Relaxed structures from a DFT study of Rh(acac)2 adsorbed on Rh(111) precovered with 15.9 Si per nm²

They can include metastable forms and reference structures, such as a clean host or a free molecule. Learned potentials proposed many of the starting structures, and made any amorphous part.

A slab (C10H14O4Rh101Si25), relaxed in rev-vdW-DF2 with the first 50 atoms held:
154
Lattice="13.4753 0 0 -6.7377 11.67 0 0 0 27.5" pbc="T T F"
Rh 0 1.556 6
Rh 2.695 1.556 6
Rh 5.39 1.556 6
Rh 8.085 1.556 6
Rh 10.78 1.556 6
Rh -1.347 3.89 6
Rh 1.348 3.89 6
Rh 4.043 3.89 6
Rh 6.738 3.89 6
Rh 9.433 3.89 6
Rh -2.695 6.224 6
Rh 0 6.224 6
Rh 2.695 6.224 6
Rh 5.39 6.224 6
Rh 8.085 6.224 6
Rh -4.043 8.558 6
Rh -1.347 8.558 6
Rh 1.348 8.558 6
Rh 4.043 8.558 6
Rh 6.738 8.558 6
Rh -5.39 10.892 6
Rh -2.695 10.892 6
Rh 0 10.892 6
Rh 2.695 10.892 6
Rh 5.39 10.892 6
Rh 1.348 0.778 8.2
Rh 4.043 0.778 8.2
Rh 6.738 0.778 8.2
Rh 9.433 0.778 8.2
Rh 12.128 0.778 8.2
Rh 0 3.112 8.2
Rh 2.695 3.112 8.2
Rh 5.39 3.112 8.2
Rh 8.085 3.112 8.2
Rh 10.78 3.112 8.2
Rh -1.347 5.446 8.2
Rh 1.348 5.446 8.2
Rh 4.043 5.446 8.2
Rh 6.738 5.446 8.2
Rh 9.433 5.446 8.2
Rh -2.695 7.78 8.2
Rh 0 7.78 8.2
Rh 2.695 7.78 8.2
Rh 5.39 7.78 8.2
Rh 8.085 7.78 8.2
Rh -4.043 10.114 8.2
Rh -1.347 10.114 8.2
Rh 1.348 10.114 8.2
Rh 4.043 10.114 8.2
Rh 6.738 10.114 8.2
Rh 13.468 0.004 10.348
Rh -1.355 2.345 10.343
Rh 8.091 4.675 10.343
Rh 4.029 6.995 10.346
Rh -2.694 9.339 10.347
Rh 2.681 9.337 10.35
Rh 8.084 9.33 10.341
Rh 2.695 0.013 10.362
Rh 5.397 0.007 10.379
Rh 10.773 0.004 10.355
Rh 1.346 2.348 10.383
Rh 4.033 2.333 10.393
Rh 6.726 2.324 10.377
Rh 9.416 2.33 10.382
Rh 0.005 4.665 10.38
Rh 2.687 4.662 10.395
Rh 5.375 4.659 10.364
Rh 10.767 4.672 10.362
Rh -4.04 7.004 10.364
Rh -1.353 7.01 10.372
Rh 1.34 7.005 10.366
Rh 6.736 7.002 10.353
Rh -0.007 9.35 10.39
Rh 5.385 9.344 10.351
Rh 1.325 11.664 10.401
Rh 6.771 3.921 12.546
Rh -0.037 1.544 12.574
Rh 10.783 1.565 12.624
Rh -1.368 3.91 12.619
Rh -0.006 6.238 12.621
Rh 2.694 6.226 12.647
Rh 5.403 6.229 12.592
Rh 8.088 6.239 12.646
Rh 4.071 8.529 12.584
Rh -4.062 8.572 12.642
Rh 6.73 8.556 12.621
Rh -5.423 10.867 12.567
Rh -2.684 10.889 12.567
Rh 2.735 10.868 12.575
Rh 5.453 1.534 12.741
Rh 2.673 1.585 12.741
Rh 4.05 3.919 12.749
Rh 9.432 3.9 12.664
Rh -2.701 6.239 12.663
Rh 1.372 8.547 12.68
Rh -1.349 8.566 12.673
Rh 5.383 10.89 12.691
Rh 8.098 1.535 12.759
Rh 1.324 3.884 12.836
Rh 0.024 10.86 12.916
Si 4.158 2.316 14.417
Si -4.18 11.623 14.368
Si 12.065 2.397 14.549
Si 5.515 4.767 14.521
Si 2.899 9.205 14.524
Si -2.757 9.263 14.495
Si 1.729 11.603 14.55
Si 10.923 0.108 14.632
Si 1.103 2.155 14.555
Si 9.46 2.361 14.61
Si 6.894 2.632 14.563
Si 10.764 4.677 14.596
Si -0.101 4.772 14.566
Si 2.693 4.761 14.616
Si 8.184 4.807 14.611
Si 1.343 6.942 14.595
Si 4.084 6.936 14.59
Si -4.016 7.045 14.609
Si -1.38 6.999 14.623
Si 6.727 7.02 14.579
Si 0.034 9.109 14.582
Si 5.392 9.313 14.59
Si 7.987 9.259 14.59
Si 6.755 11.546 14.604
Si -1.363 11.665 14.632
O 6.331 0.45 16.008
O 3.958 2.704 16.022
Rh -2.978 10.875 16.083
C 2.843 3.569 16.284
C 0.762 11.339 16.26
C 1.599 2.688 16.401
C 0.421 9.835 16.407
H 1.364 9.314 16.642
H 0.747 3.314 16.706
H 8.439 1.285 17.349
C 1.65 1.489 17.314
O 2.596 0.692 17.415
H 4.041 4.978 17.408
C -0.57 9.43 17.447
C 8.204 0.22 17.489
H -0.494 1.412 17.517
C 3.135 4.369 17.542
O -1.692 9.946 17.606
H 0.167 7.442 17.708
H 2.407 11.346 17.667
H 2.292 5.04 17.77
C 0.406 1.273 18.138
C -0.162 8.288 18.337
H 7.553 0.121 18.373
H 3.294 3.684 18.392
H 0.411 0.272 18.584
H 0.365 2.034 18.936
H -0.995 7.982 18.979
H 0.704 8.581 18.953

A slab (C10H14O4Rh101Si25), relaxed in rev-vdW-DF2 with the first 50 atoms held:
154
Lattice="13.4753 0 0 -6.7377 11.67 0 0 0 27.5" pbc="T T F"
Rh 0 1.556 6
Rh 2.695 1.556 6
Rh 5.39 1.556 6
Rh 8.085 1.556 6
Rh 10.78 1.556 6
Rh -1.347 3.89 6
Rh 1.348 3.89 6
Rh 4.043 3.89 6
Rh 6.738 3.89 6
Rh 9.433 3.89 6
Rh -2.695 6.224 6
Rh 0 6.224 6
Rh 2.695 6.224 6
Rh 5.39 6.224 6
Rh 8.085 6.224 6
Rh -4.043 8.558 6
Rh -1.347 8.558 6
Rh 1.348 8.558 6
Rh 4.043 8.558 6
Rh 6.738 8.558 6
Rh -5.39 10.892 6
Rh -2.695 10.892 6
Rh 0 10.892 6
Rh 2.695 10.892 6
Rh 5.39 10.892 6
Rh 1.348 0.778 8.2
Rh 4.043 0.778 8.2
Rh 6.738 0.778 8.2
Rh 9.433 0.778 8.2
Rh 12.128 0.778 8.2
Rh 0 3.112 8.2
Rh 2.695 3.112 8.2
Rh 5.39 3.112 8.2
Rh 8.085 3.112 8.2
Rh 10.78 3.112 8.2
Rh -1.347 5.446 8.2
Rh 1.348 5.446 8.2
Rh 4.043 5.446 8.2
Rh 6.738 5.446 8.2
Rh 9.433 5.446 8.2
Rh -2.695 7.78 8.2
Rh 0 7.78 8.2
Rh 2.695 7.78 8.2
Rh 5.39 7.78 8.2
Rh 8.085 7.78 8.2
Rh -4.043 10.114 8.2
Rh -1.347 10.114 8.2
Rh 1.348 10.114 8.2
Rh 4.043 10.114 8.2
Rh 6.738 10.114 8.2
Rh 5.385 0.007 10.34
Rh 5.385 4.667 10.333
Rh -1.353 7 10.342
Rh 2.686 0.004 10.359
Rh 8.086 0.004 10.358
Rh 10.774 0 10.351
Rh 13.471 0 10.352
Rh 1.341 2.334 10.365
Rh 4.037 2.338 10.357
Rh 6.732 2.339 10.355
Rh 9.43 2.333 10.363
Rh 12.123 2.338 10.357
Rh 0 4.674 10.355
Rh 2.689 4.682 10.382
Rh 8.083 4.682 10.382
Rh 10.771 4.674 10.354
Rh 1.354 7.008 10.396
Rh 4.028 7.007 10.381
Rh 6.74 7.007 10.376
Rh 9.414 7.009 10.397
Rh -2.712 9.336 10.362
Rh 0.007 9.337 10.359
Rh 2.688 9.334 10.376
Rh 5.385 9.325 10.394
Rh 8.082 9.335 10.373
Rh -1.349 8.549 12.549
Rh 5.389 1.561 12.636
Rh -1.352 3.899 12.641
Rh 1.334 3.881 12.608
Rh 4.041 3.877 12.618
Rh 6.739 3.876 12.617
Rh 9.441 3.883 12.607
Rh -2.686 6.214 12.626
Rh -0.017 6.213 12.632
Rh 5.389 6.196 12.553
Rh -5.399 10.923 12.645
Rh -2.69 10.92 12.593
Rh -0.012 10.921 12.589
Rh 2.696 10.924 12.646
Rh 5.386 10.896 12.59
Rh -0.021 1.576 12.661
Rh 2.69 1.56 12.663
Rh 8.086 1.561 12.659
Rh 10.789 1.573 12.66
Rh 6.78 8.556 12.748
Rh 2.712 6.207 12.843
Rh 8.065 6.208 12.841
Rh -4.029 8.545 12.774
Rh 1.326 8.545 12.78
Rh 3.992 8.558 12.752
Si 0.019 0.088 14.52
Si 10.748 0.09 14.527
Si 5.389 9.26 14.46
Si -2.57 9.397 14.465
Si -0.125 9.411 14.467
Si -5.285 9.526 14.526
Si 2.58 9.525 14.532
Si 5.395 0.034 14.575
Si 2.782 0.072 14.6
Si 8.007 0.071 14.602
Si 1.318 2.293 14.607
Si 4.06 2.32 14.592
Si 6.73 2.315 14.592
Si 9.452 2.295 14.614
Si -1.357 2.459 14.619
Si 2.63 4.494 14.562
Si 5.399 4.514 14.552
Si 8.151 4.5 14.569
Si -0.013 4.648 14.594
Si 10.785 4.652 14.593
Si -3.91 6.894 14.585
Si 1.217 6.887 14.588
Si 4.217 6.976 14.553
Si 6.565 6.972 14.556
Si -1.349 7.067 14.597
O 3.566 6.979 16.11
O 7.217 6.989 16.112
Rh 5.387 10.768 16.095
C 2.212 7.38 16.292
C 8.571 7.39 16.291
C -4.873 8.933 16.361
C 2.179 8.923 16.366
H -3.798 9.186 16.46
H 1.103 9.172 16.469
H 1.662 5.567 17.315
H 9.121 5.58 17.319
C 1.649 6.65 17.502
C 9.137 6.664 17.502
C -5.514 9.587 17.546
C 2.822 9.576 17.551
O 3.962 10.059 17.585
O 6.818 10.064 17.584
H -3.297 6.966 17.69
H 0.608 6.953 17.693
H 2.264 6.85 18.394
H 8.524 6.868 18.395
H -3.995 10.661 18.543
H 1.293 10.63 18.555
C -4.636 9.785 18.754
C 1.948 9.764 18.763
H -3.968 8.933 18.933
H 1.294 8.904 18.949
H -5.244 10.002 19.639
H 2.559 9.991 19.644

A slab (C10H14O4Rh101Si25), relaxed in rev-vdW-DF2 with the first 50 atoms held:
154
Lattice="13.4753 0 0 -6.7377 11.67 0 0 0 27.5" pbc="T T F"
Rh 0 1.556 6
Rh 2.695 1.556 6
Rh 5.39 1.556 6
Rh 8.085 1.556 6
Rh 10.78 1.556 6
Rh -1.347 3.89 6
Rh 1.348 3.89 6
Rh 4.043 3.89 6
Rh 6.738 3.89 6
Rh 9.433 3.89 6
Rh -2.695 6.224 6
Rh 0 6.224 6
Rh 2.695 6.224 6
Rh 5.39 6.224 6
Rh 8.085 6.224 6
Rh -4.043 8.558 6
Rh -1.347 8.558 6
Rh 1.348 8.558 6
Rh 4.043 8.558 6
Rh 6.738 8.558 6
Rh -5.39 10.892 6
Rh -2.695 10.892 6
Rh 0 10.892 6
Rh 2.695 10.892 6
Rh 5.39 10.892 6
Rh 1.348 0.778 8.2
Rh 4.043 0.778 8.2
Rh 6.738 0.778 8.2
Rh 9.433 0.778 8.2
Rh 12.128 0.778 8.2
Rh 0 3.112 8.2
Rh 2.695 3.112 8.2
Rh 5.39 3.112 8.2
Rh 8.085 3.112 8.2
Rh 10.78 3.112 8.2
Rh -1.347 5.446 8.2
Rh 1.348 5.446 8.2
Rh 4.043 5.446 8.2
Rh 6.738 5.446 8.2
Rh 9.433 5.446 8.2
Rh -2.695 7.78 8.2
Rh 0 7.78 8.2
Rh 2.695 7.78 8.2
Rh 5.39 7.78 8.2
Rh 8.085 7.78 8.2
Rh -4.043 10.114 8.2
Rh -1.347 10.114 8.2
Rh 1.348 10.114 8.2
Rh 4.043 10.114 8.2
Rh 6.738 10.114 8.2
Rh 9.425 2.349 10.341
Rh 1.344 6.999 10.348
Rh -5.388 9.337 10.342
Rh 2.687 9.338 10.344
Rh 5.385 9.341 10.35
Rh -1.355 11.664 10.343
Rh -0.001 0.004 10.359
Rh 2.69 0.016 10.382
Rh 8.077 0 10.352
Rh -1.348 2.344 10.351
Rh 4.028 2.35 10.375
Rh 1.344 2.355 10.399
Rh 6.73 2.352 10.364
Rh 0.005 4.666 10.385
Rh 2.687 4.661 10.386
Rh 5.382 4.677 10.403
Rh 8.067 4.675 10.396
Rh 10.776 4.672 10.361
Rh -1.345 7.003 10.364
Rh 4.045 6.996 10.37
Rh 6.735 6.995 10.387
Rh 9.417 6.999 10.377
Rh -2.696 9.346 10.357
Rh -0.009 9.335 10.361
Rh 4.044 11.668 10.35
Rh 5.399 1.517 12.542
Rh -0.045 1.533 12.579
Rh 8.089 1.545 12.585
Rh 10.737 1.54 12.578
Rh 9.427 3.886 12.63
Rh -2.68 6.227 12.597
Rh 2.69 6.223 12.588
Rh -4.018 8.57 12.614
Rh 1.361 8.574 12.622
Rh 4.034 8.589 12.594
Rh 6.741 8.594 12.563
Rh -5.386 10.883 12.628
Rh 0.008 10.887 12.644
Rh 2.693 10.897 12.62
Rh -1.379 3.869 12.68
Rh 3.996 3.862 12.731
Rh 0.001 6.225 12.66
Rh -1.338 8.561 12.656
Rh -2.689 10.892 12.662
Rh 5.387 10.889 12.699
Rh 2.672 1.562 12.757
Rh 6.732 3.873 12.796
Rh 5.42 6.215 12.796
Rh 8.094 6.243 12.804
Rh 1.306 3.889 12.91
Si 4.089 7.155 14.433
Si 1.109 2.041 14.542
Si 4.229 2.085 14.547
Si 6.774 2.147 14.5
Si 11.897 2.203 14.519
Si 5.275 4.547 14.535
Si -3.905 7.043 14.545
Si 1.278 7.125 14.481
Si 6.748 7.284 14.525
Si 9.353 2.336 14.598
Si 8.18 4.616 14.587
Si 2.693 4.692 14.626
Si 10.734 4.728 14.567
Si -0.223 4.753 14.564
Si -1.337 7.041 14.617
Si -2.665 9.346 14.598
Si 0.019 9.319 14.603
Si -5.291 9.368 14.559
Si 2.681 9.44 14.583
Si 5.305 9.373 14.638
Si -1.289 11.535 14.609
Si 6.759 11.498 14.623
Si -4.022 11.643 14.609
Si 1.378 11.659 14.582
Si 4.015 11.656 14.595
O 2.58 3.653 16.024
Rh 2.75 6.486 16.084
O 6.949 6.677 16.084
C 1.325 3.014 16.256
C 7.263 5.302 16.279
C 0.177 4.047 16.387
C 5.932 4.515 16.376
H 6.216 3.461 16.538
H -0.739 3.474 16.605
H 9.092 5.732 17.329
H 2.255 1.397 17.354
C 0.284 5.111 17.426
C 1.442 2.128 17.485
C 5.055 4.897 17.535
C 8.158 5.179 17.503
O 1.259 5.871 17.572
O 4.283 5.864 17.566
H 0.506 1.573 17.65
H 8.406 4.125 17.701
H -1.814 5.383 17.707
C -0.907 5.274 18.328
H 1.659 2.742 18.376
H 4.612 3.04 18.437
H 7.663 5.615 18.387
C 5.116 3.98 18.726
H -1.048 4.365 18.936
H 6.15 3.715 18.991
H -0.786 6.149 18.977
H 4.592 4.423 19.58

A slab (C10H14O4Rh101Si25), relaxed in rev-vdW-DF2 with the first 50 atoms held:
154
Lattice="13.4753 0 0 -6.7377 11.67 0 0 0 27.5" pbc="T T F"
Rh 0 1.556 6
Rh 2.695 1.556 6
Rh 5.39 1.556 6
Rh 8.085 1.556 6
Rh 10.78 1.556 6
Rh -1.347 3.89 6
Rh 1.348 3.89 6
Rh 4.043 3.89 6
Rh 6.738 3.89 6
Rh 9.433 3.89 6
Rh -2.695 6.224 6
Rh 0 6.224 6
Rh 2.695 6.224 6
Rh 5.39 6.224 6
Rh 8.085 6.224 6
Rh -4.043 8.558 6
Rh -1.347 8.558 6
Rh 1.348 8.558 6
Rh 4.043 8.558 6
Rh 6.738 8.558 6
Rh -5.39 10.892 6
Rh -2.695 10.892 6
Rh 0 10.892 6
Rh 2.695 10.892 6
Rh 5.39 10.892 6
Rh 1.348 0.778 8.2
Rh 4.043 0.778 8.2
Rh 6.738 0.778 8.2
Rh 9.433 0.778 8.2
Rh 12.128 0.778 8.2
Rh 0 3.112 8.2
Rh 2.695 3.112 8.2
Rh 5.39 3.112 8.2
Rh 8.085 3.112 8.2
Rh 10.78 3.112 8.2
Rh -1.347 5.446 8.2
Rh 1.348 5.446 8.2
Rh 4.043 5.446 8.2
Rh 6.738 5.446 8.2
Rh 9.433 5.446 8.2
Rh -2.695 7.78 8.2
Rh 0 7.78 8.2
Rh 2.695 7.78 8.2
Rh 5.39 7.78 8.2
Rh 8.085 7.78 8.2
Rh -4.043 10.114 8.2
Rh -1.347 10.114 8.2
Rh 1.348 10.114 8.2
Rh 4.043 10.114 8.2
Rh 6.738 10.114 8.2
Rh 8.088 -0.001 10.348
Rh 4.034 2.339 10.345
Rh 9.432 2.343 10.336
Rh -0.005 0.011 10.384
Rh 2.688 -0.001 10.359
Rh 5.379 0 10.35
Rh 10.775 0 10.351
Rh -1.346 2.349 10.391
Rh 1.33 2.336 10.365
Rh 6.732 2.343 10.352
Rh -2.68 4.67 10.39
Rh -0.02 4.674 10.415
Rh 2.676 4.67 10.353
Rh 5.383 4.678 10.36
Rh 8.072 4.678 10.352
Rh -4.034 6.998 10.384
Rh -1.336 6.989 10.392
Rh 1.329 6.996 10.386
Rh 4.035 7.002 10.37
Rh 6.74 7.004 10.372
Rh -2.701 9.334 10.36
Rh -0.002 9.33 10.354
Rh 2.688 9.333 10.37
Rh 5.386 9.337 10.359
Rh 8.078 9.337 10.361
Rh 2.714 1.55 12.607
Rh 10.753 1.55 12.566
Rh 5.393 1.561 12.612
Rh 8.071 1.563 12.606
Rh 1.343 3.878 12.59
Rh 4.053 3.874 12.615
Rh 6.73 3.893 12.641
Rh 9.407 3.9 12.557
Rh 2.693 6.234 12.638
Rh -4.054 8.565 12.629
Rh -1.349 8.594 12.601
Rh 4.038 8.559 12.629
Rh -5.39 10.892 12.639
Rh 0.001 10.939 12.579
Rh 5.391 10.882 12.627
Rh -2.681 6.224 12.721
Rh 5.388 6.224 12.664
Rh 8.085 6.226 12.676
Rh 1.333 8.588 12.672
Rh 6.73 8.553 12.656
Rh -2.698 10.897 12.658
Rh 2.694 10.905 12.665
Rh -0.054 1.557 12.771
Rh 0.018 6.224 12.925
Rh -1.353 3.865 13.004
Si 2.837 4.705 14.439
Si 1.442 2.151 14.467
Si 9.331 2.369 14.479
Si -1.465 7.27 14.534
Si -0.028 9.597 14.507
Si 5.373 0.051 14.576
Si 8.15 0.066 14.603
Si 11.845 2.153 14.646
Si 4.126 2.307 14.576
Si 6.731 2.325 14.585
Si 10.482 4.648 14.583
Si 5.377 4.668 14.598
Si 7.965 4.666 14.602
Si -4.053 7.045 14.598
Si 4.097 7.031 14.607
Si 6.759 6.997 14.61
Si 1.535 7.143 14.552
Si 5.379 9.321 14.57
Si 8.066 9.329 14.579
Si -2.785 9.383 14.592
Si 2.734 9.363 14.576
Si 4.064 11.593 14.579
Si 6.765 11.584 14.596
Si -4.012 11.653 14.601
Si 0.089 4.641 14.69
Rh 1.666 3.707 16.085
O -0.762 5.237 16.084
O -1.104 2.411 16.277
C -0.719 6.649 16.272
C 0.743 7.155 16.383
H 0.692 8.236 16.592
H 9.882 1.643 17.199
H 10.058 3.399 17.304
C 1.627 6.551 17.421
H -2.584 6.653 17.366
C 11.894 2.325 17.515
C -1.551 7.008 17.493
O 1.841 5.332 17.561
H -1.576 8.099 17.634
O 1.48 2.334 17.709
C 10.422 2.448 17.727
H 2.877 8.254 17.717
C 2.329 7.518 18.332
H -1.125 6.533 18.393
C 0.686 1.986 18.616
C -0.742 2.114 18.585
H 10.177 2.406 18.795
H 1.592 8.087 18.921
H 3.023 6.991 18.996
H 12.232 1.976 19.543
H 1.357 0.264 19.681
C 1.299 1.353 19.843
H 2.318 1.729 19.988
H 0.695 1.524 20.744
